Relaxed structures from a DFT study of these cases:
- an O vacancy with added H near the interface of amorphous Al2O3 on amorphous InGaZnO4
- an O vacancy near the interface of amorphous Al2O3 on amorphous InGaZnO4

They can include metastable forms and reference structures, such as a clean host or a free molecule. Learned potentials proposed many of the starting structures, and made any amorphous part.

A periodic cell (Al52Ga20HIn20O157Zn20, charge +2, net moment 1 μB), relaxed in HSE06:
270
Lattice="11 0 0 0 11 0 0 0 25.6374" pbc="T T T"
O 7.616 9.529 0.246
O 0.294 9.96 0.243
Ga 8.306 3.803 0.305
Zn 6.922 0.314 0.532
In 2.605 3.987 0.482
Zn 3.636 0.575 0.632
O 5.715 7.232 0.664
Ga 5.697 5.345 1.116
O 8.99 5.377 1.071
In 3.577 7.535 1.083
O 1.402 7.747 1.139
In 9.431 9.108 1.119
O 5.916 3.297 1.191
In 10.971 6.173 1.166
O 3.845 5.431 1.318
O 3.383 9.781 1.464
O 3.104 2.243 1.579
O 9.051 2.71 1.611
Zn 10.956 2.9 1.624
O 0.433 0.988 1.746
Zn 1.516 9.685 1.83
O 5.674 0.367 2.066
O 0.902 4.474 2.181
Ga 5.831 2.11 2.546
O 9.69 7.543 2.589
O 8.878 10.502 2.648
O 6.355 5.608 2.939
Zn 8.44 5.805 2.913
Ga 10.443 0.311 3.124
O 4.283 7.771 3.143
In 4.497 9.942 3.233
Ga 2.884 1.969 3.356
Zn 8.776 2.806 3.516
O 0.485 9.725 3.525
O 1.084 6.686 3.759
O 7.109 1.91 3.873
O 4.609 2.633 3.866
Ga 1.346 4.815 3.94
O 3.03 0.255 3.959
Zn 4.988 4.642 4.047
Ga 10.822 7.989 4
O 1.688 2.898 4.341
O 9.123 4.529 4.251
Zn 2.888 7.123 4.337
In 6.016 7.364 4.347
O 6.191 9.421 4.268
In 7.627 10.895 4.42
O 10.018 1.474 4.451
O 3.18 5.15 4.589
Zn 1.778 10.208 4.97
O 7.869 6.95 5.151
O 2.927 8.739 5.361
Ga 5.627 2.223 5.503
Zn 10.992 2.723 5.613
O 6.068 4.049 5.628
O 0.7 4.682 5.763
O 10.736 8.06 5.841
In 8.101 4.988 5.94
O 8.831 10.066 5.906
O 6.513 0.739 6.08
In 2.664 3.818 6.228
O 5.131 6.77 6.226
O 3.96 2.076 6.501
Zn 0.235 6.289 6.63
O 0.928 10.599 6.716
In 8.658 8.154 6.751
In 3.899 8.178 7.058
In 9.838 0.288 7.206
Zn 2.576 0.718 7.241
O 1.332 2.416 7.167
O 9.574 2.412 7.151
Zn 5.493 5.196 7.425
O 9.399 6.18 7.354
Ga 0.785 8.882 7.477
O 1.766 7.291 7.572
O 4.124 10.267 7.645
O 7.376 4.456 7.829
O 3.793 4.328 7.922
In 6.245 10.714 7.883
O 6.971 8.667 8.055
Ga 4.221 2.575 8.38
O 10.119 8.87 8.381
O 5.879 1.826 8.548
In 7.866 2.527 8.48
O 8.18 0.314 8.578
In 0.099 2.884 8.745
Zn 8.634 5.451 8.989
O 1.854 9.443 9.134
O 10.675 0.856 9.21
O 2.996 1.282 9.197
O 4.183 8.058 9.174
O 5.763 5.677 9.534
Zn 2.192 7.368 9.511
Ga 3.724 9.887 9.506
O 9.428 3.77 9.676
In 6.248 7.655 9.701
Ga 9.933 8.025 10.017
Zn 1.174 10.963 9.961
O 5.418 10.516 10.144
O 1.391 3.675 10.229
O 8.427 6.916 10.317
O 4.356 3.105 10.361
O 0.397 6.994 10.399
In 9.083 0.359 10.525
Zn 5.762 1.521 10.574
O 7.64 1.925 10.618
Ga 4.558 4.897 10.608
Ga 2.627 2.39 10.768
O 2.991 6.111 10.851
O 9.683 9.48 11.239
O 1.506 1.044 11.436
In 0.995 5.302 11.445
O 3.201 9.624 11.503
In 8.912 3.185 11.687
O 5.619 7.829 11.818
Zn 4.995 10.187 12.027
Zn 8.594 6.037 12.22
Ga 4.029 6.88 12.244
O 9.778 1.385 12.273
O 10.206 4.72 12.426
O 5.138 1.211 12.53
O 4.71 5.192 12.477
H 4.271 1.755 12.599
O 7.562 4.441 12.631
O 3.062 2.594 12.711
Ga 2.123 9.273 12.919
O 8.398 7.784 13.146
Ga 9.75 9.092 13.056
Ga 1.648 1.466 13.181
Ga 6.635 8.101 13.346
O 0.468 8.341 13.256
O 3.041 7.715 13.501
O 1.343 5.391 13.576
O 6.156 9.924 13.609
Zn 3.905 4.03 13.789
O 1.775 10.775 13.944
O 7.65 2.029 14.089
Ga 5.966 1.387 14.241
O 0.593 2.559 14.19
Al 10.802 4.486 14.224
Al 7.449 3.898 14.318
Al 0.743 6.922 14.299
In 9.653 1.449 14.396
O 9.636 10.297 14.428
O 5.547 3.193 14.842
O 10.17 6.242 14.752
O 9.261 3.722 14.886
O 5.608 7.786 14.898
O 7.252 5.59 15.079
Al 5.288 9.606 15.114
O 3.544 9.45 15.217
Al 3.496 7.58 15.341
O 4.083 5.866 15.416
O 2.996 3.605 15.641
O 1.808 6.983 15.677
Al 2.15 10.508 15.735
Al 8.741 6.395 15.83
Al 1.272 2.622 16.033
O 0.583 4.346 15.987
Al 2.302 5.239 16.006
Al 5.796 6.172 16.055
Al 9.786 9.704 16.129
O 2.282 1.177 16.168
O 8.816 8.173 16.183
O 10.529 1.916 16.444
Al 4.612 3.346 16.44
O 0.568 9.818 16.355
Al 9.714 3.534 16.711
O 5.778 9.682 16.773
O 8.366 10.539 16.843
O 5.715 4.599 17.089
O 8.853 5.13 17.122
O 7.977 2.707 17.195
O 3.91 7.737 17.231
Al 7.398 8.906 17.159
O 6.82 7.036 17.29
O 2.886 10.293 17.567
O 4.414 2.173 17.728
Al 7.322 4.271 17.707
Al 8.02 1.024 17.806
O 2.494 5.322 17.766
Al 4.347 9.342 17.815
Al 2.735 1.222 18.032
O 1.571 2.724 17.972
Al 1.048 9.705 18.108
Al 2.77 6.957 18.352
O 10.313 3.583 18.48
O 1.442 8.062 18.531
O 6.526 0.606 18.624
Al 1.185 4.415 18.646
O 10.302 9.255 18.648
Al 10.964 1.89 18.707
O 1.025 0.353 18.783
O 0.151 5.844 18.818
O 9.423 0.953 18.874
O 7.242 8.856 18.902
Al 7.318 7.023 19.091
Al 9.504 5.16 19.24
O 7.56 4.869 19.324
O 9.043 6.932 19.305
Al 10.771 7.551 19.266
Al 5.223 1.674 19.356
O 4.704 9.417 19.581
O 3.508 1.023 19.691
Al 9.503 10.407 19.746
O 3.53 6.832 19.925
Al 6.491 10.165 19.913
O 1.931 4.362 20.322
O 6.049 6.574 20.262
O 0.571 2.021 20.438
O 6.071 2.95 20.365
Al 1.04 0.29 20.727
O 8.061 10.531 20.692
Al 6.225 4.781 20.758
Al 4.923 7.893 20.764
O 2.19 9.899 20.792
O 5.603 0.527 20.86
O 9.864 4.805 20.943
Al 3.856 10.66 20.864
O 0.22 7.557 20.978
Al 3.01 5.592 21.059
O 10.553 10.422 21.102
Al 1.372 3.122 21.489
O 6.273 8.957 21.471
O 4.45 4.698 21.588
Al 6.657 1.809 21.789
Al 0.129 5.888 21.842
Al 1.744 8.283 21.779
O 3.669 8.315 22.004
O 8.321 2.462 22.227
O 1.897 6.371 22.17
Al 7.654 9.768 22.225
O 7.252 4.994 22.27
Al 8.929 4.314 22.39
O 1.065 0.578 22.52
O 2.773 2.559 22.466
O 3.91 0.037 22.688
O 0.507 4.078 22.652
Al 4.206 3.507 22.894
Al 10.677 10.333 22.895
O 7.009 0.232 23.05
O 9.119 9.164 23.013
O 5.688 2.585 23.073
O 9.825 6.049 23.072
Al 2.532 0.957 23.299
O 0.834 8.95 23.273
O 5.084 6.526 23.562
Al 4.172 7.969 23.646
Al 6.626 5.836 23.716
Al 5.365 10.898 23.692
Al 8.747 1.817 23.843
Al 9.306 7.548 23.787
O 10.04 0.615 24.159
O 9.355 3.633 24.19
O 7.612 7.245 24.212
Al 0.139 3.978 24.342
O 5.385 9.202 24.256
O 4.097 3.586 24.659
O 2.844 8.053 24.759
O 2.187 0.59 24.943
Al 5.758 2.766 24.981
Al 1.071 8.446 25.022
O 5.202 0.943 25.105
O 7.538 2.043 25.143
O 6.708 4.669 25.087
O 1.027 5.179 25.238
O 10.296 7.724 25.247
Al 6.575 8.284 25.223
O 0.596 2.612 25.346
Al 0.489 0.785 25.503

A periodic cell (Al52Ga20HIn20O157Zn20, charge +1), relaxed in HSE06:
270
Lattice="11 0 0 0 11 0 0 0 25.6374" pbc="T T T"
O 7.612 9.521 0.243
O 0.296 9.955 0.24
Ga 8.308 3.796 0.296
Zn 6.906 0.301 0.531
In 2.603 3.978 0.472
Zn 3.638 0.565 0.633
O 5.722 7.225 0.667
Ga 5.694 5.335 1.113
O 8.987 5.373 1.064
In 3.58 7.53 1.076
O 1.402 7.739 1.13
In 9.429 9.104 1.116
O 5.905 3.284 1.189
In 10.968 6.168 1.157
O 3.842 5.424 1.302
O 3.38 9.771 1.466
O 3.096 2.238 1.576
O 9.05 2.71 1.607
Zn 10.956 2.895 1.622
O 0.426 0.983 1.739
Zn 1.514 9.674 1.831
O 5.649 0.359 2.058
O 0.894 4.474 2.181
Ga 5.827 2.099 2.548
O 9.693 7.534 2.584
O 8.879 10.492 2.648
O 6.353 5.592 2.936
Zn 8.438 5.795 2.909
Ga 10.443 0.305 3.123
O 4.287 7.753 3.131
In 4.48 9.927 3.248
Ga 2.879 1.966 3.355
Zn 8.772 2.798 3.513
O 0.486 9.72 3.525
O 1.093 6.689 3.763
O 7.111 1.891 3.866
O 4.607 2.62 3.871
Ga 1.344 4.814 3.939
O 3.013 0.251 3.951
Ga 10.819 7.984 4.001
Zn 4.993 4.63 4.059
O 9.116 4.522 4.247
O 6.195 9.41 4.247
O 1.683 2.897 4.337
Zn 2.899 7.116 4.344
In 6.016 7.355 4.342
O 10.021 1.476 4.441
In 7.623 10.886 4.431
O 3.181 5.142 4.583
Zn 1.776 10.196 4.982
O 7.867 6.945 5.148
O 2.982 8.757 5.331
Ga 5.615 2.209 5.521
Zn 10.985 2.717 5.622
O 6.072 4.032 5.628
O 0.697 4.684 5.759
O 10.73 8.06 5.837
In 8.103 4.983 5.943
O 8.837 10.064 5.907
O 6.494 0.717 6.085
In 2.658 3.81 6.228
O 5.12 6.763 6.213
O 3.951 2.07 6.509
Zn 0.237 6.296 6.625
O 0.931 10.591 6.721
In 8.652 8.151 6.758
In 3.91 8.187 7.06
In 9.833 0.278 7.226
O 1.322 2.413 7.165
O 9.569 2.403 7.151
Zn 2.573 0.713 7.266
O 9.401 6.178 7.347
Zn 5.493 5.207 7.443
Ga 0.785 8.89 7.514
O 1.774 7.303 7.556
O 4.106 10.268 7.665
O 7.38 4.457 7.829
O 3.789 4.331 7.906
In 6.235 10.713 7.918
O 6.956 8.654 8.049
Ga 4.213 2.582 8.397
O 10.11 8.867 8.385
In 7.868 2.529 8.487
O 8.179 0.305 8.587
O 5.875 1.831 8.555
In 0.105 2.879 8.761
Zn 8.643 5.455 8.994
O 10.678 0.846 9.213
O 2.978 1.297 9.208
O 4.178 8.049 9.172
O 1.841 9.439 9.151
O 5.752 5.684 9.512
Zn 2.195 7.353 9.507
Ga 3.728 9.869 9.539
O 9.438 3.779 9.675
In 6.256 7.663 9.733
Ga 9.929 8.027 10.033
Zn 1.19 10.972 9.984
O 5.443 10.495 10.13
O 1.393 3.695 10.226
O 4.347 3.122 10.345
O 8.424 6.917 10.314
O 0.394 6.986 10.378
In 9.085 0.362 10.543
Zn 5.776 1.54 10.598
O 7.657 1.945 10.597
Ga 4.558 4.907 10.606
Ga 2.624 2.41 10.792
O 2.987 6.115 10.852
O 9.673 9.475 11.252
O 1.471 1.079 11.441
In 0.995 5.312 11.462
O 3.216 9.68 11.499
In 8.907 3.202 11.697
O 5.637 7.783 11.814
Zn 5.037 10.222 12.046
Ga 4.046 6.876 12.246
O 9.758 1.397 12.278
Zn 8.572 6.052 12.255
O 10.203 4.736 12.436
O 5.199 1.244 12.5
O 4.709 5.182 12.465
H 4.335 1.743 12.576
O 7.556 4.449 12.636
O 3.042 2.618 12.711
Ga 2.14 9.282 12.918
Ga 9.726 9.07 13.075
Ga 1.646 1.477 13.193
O 8.364 7.777 13.172
O 0.471 8.344 13.251
Ga 6.572 8.058 13.434
O 3.058 7.733 13.482
O 1.347 5.401 13.588
O 6.139 9.834 13.593
Zn 3.921 4.03 13.799
O 1.767 10.779 13.936
O 7.614 2.044 14.122
O 0.578 2.553 14.206
Al 10.804 4.504 14.24
Al 7.426 3.884 14.325
Al 0.774 6.944 14.319
Ga 5.905 1.391 14.411
In 9.612 1.464 14.403
O 9.638 10.304 14.426
O 10.193 6.26 14.775
O 5.549 3.269 14.853
O 9.271 3.726 14.893
O 5.56 7.643 14.914
O 7.284 5.556 15.11
Al 5.258 10.125 15.12
O 3.58 9.498 15.211
Al 3.631 7.612 15.306
O 4.063 5.807 15.429
O 2.971 3.584 15.653
O 1.872 7.02 15.666
Al 2.151 10.498 15.723
Al 8.75 6.398 15.842
Al 1.281 2.63 16.035
O 0.581 4.355 16.001
Al 2.328 5.26 15.992
Al 5.802 6.157 16.039
Al 9.783 9.71 16.123
O 2.263 1.163 16.178
O 8.818 8.179 16.177
Al 4.601 3.38 16.445
O 0.566 9.812 16.35
O 10.536 1.921 16.479
Al 9.731 3.547 16.713
O 5.774 9.662 16.74
O 8.365 10.546 16.836
O 5.71 4.611 17.124
O 8.879 5.141 17.148
Al 7.374 8.899 17.119
O 7.985 2.721 17.2
O 3.937 7.717 17.233
O 6.846 7.017 17.286
O 2.888 10.283 17.572
O 4.407 2.191 17.731
Al 7.33 4.287 17.7
Al 8.021 1.032 17.792
O 2.489 5.321 17.763
Al 4.357 9.327 17.78
Al 2.736 1.221 18.022
O 1.578 2.721 17.979
Al 1.056 9.7 18.096
Al 2.775 6.957 18.329
O 10.326 3.59 18.49
O 1.447 8.06 18.536
O 6.524 0.616 18.615
Al 1.18 4.414 18.634
O 10.308 9.253 18.647
Al 10.965 1.886 18.677
O 1.022 0.344 18.782
O 0.153 5.849 18.83
O 9.418 0.956 18.871
O 7.235 8.864 18.875
Al 7.323 7.037 19.077
Al 9.504 5.164 19.232
Al 5.219 1.682 19.34
O 7.568 4.859 19.33
O 9.043 6.938 19.322
Al 10.774 7.555 19.266
O 4.704 9.419 19.565
O 3.508 1.023 19.687
Al 9.504 10.408 19.731
O 3.529 6.831 19.915
Al 6.49 10.169 19.888
O 1.93 4.36 20.317
O 6.054 6.577 20.252
O 0.567 2.015 20.43
O 6.064 2.951 20.366
Al 1.036 0.288 20.715
Al 6.234 4.785 20.741
Al 4.919 7.894 20.739
O 8.059 10.524 20.678
O 2.191 9.898 20.796
Al 3.858 10.659 20.846
O 5.605 0.526 20.853
O 9.864 4.805 20.942
Al 3.01 5.591 21.045
O 0.219 7.56 20.983
O 10.547 10.421 21.096
Al 1.371 3.116 21.475
O 6.269 8.955 21.463
O 4.451 4.703 21.587
Al 6.652 1.81 21.774
Al 0.13 5.885 21.831
Al 1.747 8.279 21.771
O 3.672 8.302 21.997
O 8.317 2.457 22.221
O 1.897 6.365 22.164
Al 7.653 9.762 22.207
O 7.251 4.99 22.267
Al 8.928 4.306 22.381
O 1.063 0.572 22.516
O 2.774 2.552 22.457
O 0.507 4.066 22.646
O 3.912 0.03 22.679
Al 4.206 3.502 22.882
Al 10.677 10.329 22.884
O 7.016 0.227 23.046
O 9.115 9.158 23.004
O 5.687 2.577 23.069
O 9.832 6.042 23.073
Al 2.533 0.949 23.289
O 0.833 8.946 23.271
O 5.085 6.518 23.585
Al 4.173 7.963 23.638
Al 6.626 5.827 23.714
Al 5.368 10.89 23.678
Al 8.735 1.802 23.834
Al 9.307 7.543 23.779
O 10.037 0.608 24.155
O 9.351 3.623 24.185
O 7.614 7.235 24.209
Al 0.135 3.97 24.333
O 5.386 9.196 24.25
O 4.095 3.577 24.65
O 2.846 8.052 24.754
O 2.19 0.588 24.937
Al 5.754 2.755 24.976
Al 1.072 8.443 25.016
O 5.199 0.932 25.097
O 7.533 2.033 25.141
O 6.707 4.658 25.086
O 1.023 5.171 25.232
O 10.293 7.722 25.242
Al 6.574 8.274 25.217
O 0.595 2.607 25.342
Al 0.489 0.78 25.496

A periodic cell (Al52Ga20In20O158Zn20), relaxed in r2SCAN:
270
Lattice="11 0 0 0 11 0 0 0 25.6374" pbc="T T T"
O 7.546 9.508 0.212
O 0.274 9.957 0.209
Ga 8.296 3.724 0.318
In 2.55 3.991 0.49
O 5.635 7.205 0.577
Zn 6.923 0.289 0.684
Zn 3.551 0.566 0.691
Ga 5.689 5.33 1.036
O 8.935 5.346 0.985
In 9.399 9.108 1.004
In 10.921 6.175 1.125
In 3.549 7.529 1.123
O 1.38 7.752 1.133
O 5.884 3.285 1.162
O 3.838 5.393 1.366
O 0.427 1.016 1.733
O 3.195 2.236 1.687
O 9.115 2.696 1.658
O 3.259 9.899 1.666
Zn 0.021 2.975 1.759
Zn 1.391 9.644 1.851
O 0.969 4.618 2.131
O 5.733 0.324 2.321
O 8.726 10.623 2.404
Ga 5.591 2.166 2.53
O 9.608 7.552 2.48
O 6.368 5.676 2.797
Zn 8.382 5.83 2.825
Ga 10.301 0.364 2.995
O 4.269 7.777 3.125
Ga 2.798 2.133 3.473
Zn 8.723 2.921 3.542
O 0.285 9.768 3.469
In 4.153 9.98 3.543
O 6.996 2.102 3.796
O 1.026 6.796 3.771
O 4.524 2.826 3.919
Zn 4.858 4.864 3.892
O 1.339 3.025 4.038
Ga 1.306 4.948 4
Ga 10.637 7.983 3.97
In 7.326 10.973 4.007
O 9.288 4.638 4.147
Zn 2.854 7.173 4.349
In 6.054 7.473 4.264
O 9.93 1.435 4.427
O 2.882 0.564 4.456
O 5.882 9.593 4.603
O 3.118 5.231 4.691
O 7.936 7.097 4.996
Zn 1.415 10.235 5.026
O 2.865 8.97 5.096
O 6.204 4.506 5.349
Ga 5.832 2.693 5.442
Zn 0.189 2.879 5.538
O 8.297 10.182 5.743
O 10.557 8.223 5.765
O 0.766 4.939 5.928
In 8.329 5.183 5.89
O 5.061 7.033 6.1
O 7.061 1.572 6.259
In 9.655 0.588 6.414
Zn 3.038 1.121 6.498
O 4.352 2.572 6.651
In 8.62 8.277 6.698
O 0.599 10.78 6.666
In 2.629 4.322 6.807
Zn 0.254 6.629 6.78
O 9.745 2.744 6.852
In 3.883 8.523 6.858
O 1.598 2.441 6.98
Zn 5.616 5.488 7.13
O 4.306 10.666 7.272
O 9.365 6.371 7.424
In 6.564 10.893 7.424
O 1.773 7.785 7.597
O 7.313 4.624 7.677
Ga 0.89 9.417 7.877
O 7.095 8.947 8.042
In 7.927 2.664 8.064
O 4.161 4.707 8.124
O 8.566 0.554 8.277
In 0.07 3.157 8.468
Ga 4.636 2.901 8.575
O 6.153 1.773 8.728
O 10.279 9.083 8.746
O 4.143 8.492 8.934
O 1.405 4.544 9.067
Zn 8.313 5.613 9.107
Ga 3.878 10.505 9.131
O 2.019 10.206 9.158
O 3.484 1.569 9.453
O 9.169 3.688 9.5
Zn 2.541 7.556 9.518
O 6.362 6.232 9.705
In 6.102 8.289 9.768
O 10.847 1.555 9.864
Zn 1.607 0.877 10.013
In 9.547 10.867 9.961
O 5.476 10.422 10.111
Ga 10.41 7.899 10.224
O 5.044 3.509 10.394
O 9.167 6.633 10.492
Zn 6.304 1.227 10.551
O 1.028 7.178 10.649
Ga 5.17 5.287 10.751
O 3.508 6.272 10.766
In 1.577 5.114 11.068
O 8.148 1.058 11.179
Ga 3.685 2.363 11.262
O 9.956 9.38 11.349
In 9.597 2.929 11.399
O 2.294 1.131 11.786
O 3.214 9.154 11.773
O 5.712 8.338 11.935
O 5.066 1.346 12.048
O 2.897 3.807 12.07
Zn 4.897 10.218 12.077
Zn 9.252 5.832 12.242
Ga 3.995 7.357 12.221
O 10.866 4.459 12.304
O 7.816 0.237 12.392
O 8.149 4.197 12.381
O 10.381 1.359 12.612
O 5.363 5.889 12.563
Ga 1.905 9.081 13.032
O 8.39 7.483 13.132
Ga 9.562 8.913 13.079
Ga 1.131 1.204 13.163
Ga 6.59 7.16 13.176
O 0.285 8.16 13.393
O 2.762 7.458 13.658
Ga 5.681 1.433 13.785
Zn 3.049 3.636 13.961
O 1.564 10.604 14.025
O 5.609 10.608 13.969
In 8.966 1.08 14.086
Al 7.849 3.91 14.065
Al 0.057 4.181 14.245
O 1.598 5.158 14.184
O 7.241 2.253 14.258
O 1.116 2.603 14.326
Al 0.821 6.759 14.342
O 9.479 10.105 14.482
O 10.187 5.945 14.574
O 4.601 2.527 14.706
O 9.447 3.359 14.74
O 7.284 5.503 14.796
O 5.74 7.734 14.773
Al 5.204 9.405 15.101
O 3.443 9.283 15.287
O 4.009 5.86 15.515
Al 3.281 7.478 15.505
Al 8.792 6.247 15.675
Al 2.075 10.398 15.782
Al 5.747 5.982 15.909
O 1.606 6.98 15.915
O 2.846 3.57 16.01
Al 2.133 5.188 16.084
Al 1.304 2.484 16.206
O 0.428 4.17 16.217
O 8.828 7.971 16.196
Al 9.751 9.547 16.174
O 2.315 1.032 16.3
Al 4.472 3.041 16.411
O 0.512 9.703 16.439
O 10.634 1.746 16.671
Al 9.772 3.345 16.681
O 5.765 4.275 16.734
O 5.704 9.524 16.768
O 8.765 4.916 16.891
O 8.296 10.345 16.865
Al 7.315 8.708 17.104
O 7.999 2.475 17.153
O 6.721 6.821 17.2
O 3.816 7.65 17.344
Al 7.306 4.044 17.549
O 2.825 10.148 17.685
Al 7.973 0.837 17.82
O 4.391 2.004 17.835
O 2.39 5.269 17.866
Al 4.31 9.233 17.863
Al 2.692 1.067 18.148
O 1.569 2.592 18.145
Al 1.002 9.572 18.179
Al 2.697 6.87 18.447
O 10.203 3.465 18.539
O 6.478 0.428 18.662
Al 10.887 1.755 18.653
Al 1.109 4.299 18.673
O 1.362 7.948 18.693
O 10.217 9.11 18.695
O 0.953 0.214 18.861
O 9.346 0.806 18.92
O 0.052 5.714 18.886
O 7.123 8.647 18.858
Al 7.216 6.815 19.002
O 7.459 4.681 19.192
Al 9.428 4.984 19.282
O 8.932 6.749 19.292
Al 10.66 7.412 19.307
Al 5.18 1.496 19.417
O 4.668 9.281 19.638
O 3.461 0.865 19.814
Al 9.468 10.282 19.786
Al 6.451 9.977 19.915
O 3.486 6.729 20.013
O 5.987 6.398 20.23
O 6.024 2.792 20.416
O 1.845 4.284 20.378
O 0.462 1.917 20.478
Al 6.168 4.627 20.718
O 8.011 10.334 20.704
Al 0.976 0.21 20.756
Al 4.898 7.739 20.799
O 2.097 9.793 20.844
O 5.59 0.352 20.923
O 9.768 4.684 20.993
O 0.086 7.442 21.042
Al 3.802 10.46 20.957
Al 2.951 5.475 21.108
O 10.493 10.335 21.159
Al 1.295 3.014 21.499
O 6.265 8.762 21.514
O 4.402 4.565 21.601
Al 6.611 1.666 21.813
Al 1.664 8.193 21.773
Al 0.073 5.77 21.866
O 3.638 8.329 22.001
O 7.182 4.882 22.245
O 1.852 6.318 22.199
O 8.255 2.357 22.259
Al 7.601 9.643 22.261
Al 8.847 4.19 22.421
O 2.713 2.471 22.479
O 1.016 0.495 22.571
O 0.478 4.008 22.669
O 3.876 10.968 22.77
Al 4.156 3.385 22.903
Al 10.636 10.262 22.936
O 7.005 0.145 23.1
O 5.618 2.417 23.119
O 9.776 5.928 23.125
O 9.085 9.098 23.07
Al 2.489 0.89 23.322
O 0.804 8.879 23.283
O 5.03 6.498 23.462
Al 4.145 7.961 23.634
Al 6.564 5.785 23.657
Al 9.274 7.457 23.779
Al 5.345 10.889 23.769
Al 8.684 1.719 23.872
O 10.008 0.575 24.209
O 9.318 3.535 24.2
O 7.563 7.185 24.183
O 5.358 9.173 24.245
Al 0.09 3.98 24.353
O 4.049 3.525 24.67
O 2.853 8.08 24.792
O 2.159 0.604 24.985
Al 5.721 2.719 25.009
O 6.652 4.612 25.023
Al 1.065 8.418 25.015
O 5.187 0.877 25.242
O 7.509 1.99 25.202
O 1 5.225 25.171
O 10.28 7.687 25.22
Al 6.543 8.252 25.186
O 0.608 2.653 25.395
Al 0.452 0.813 25.516
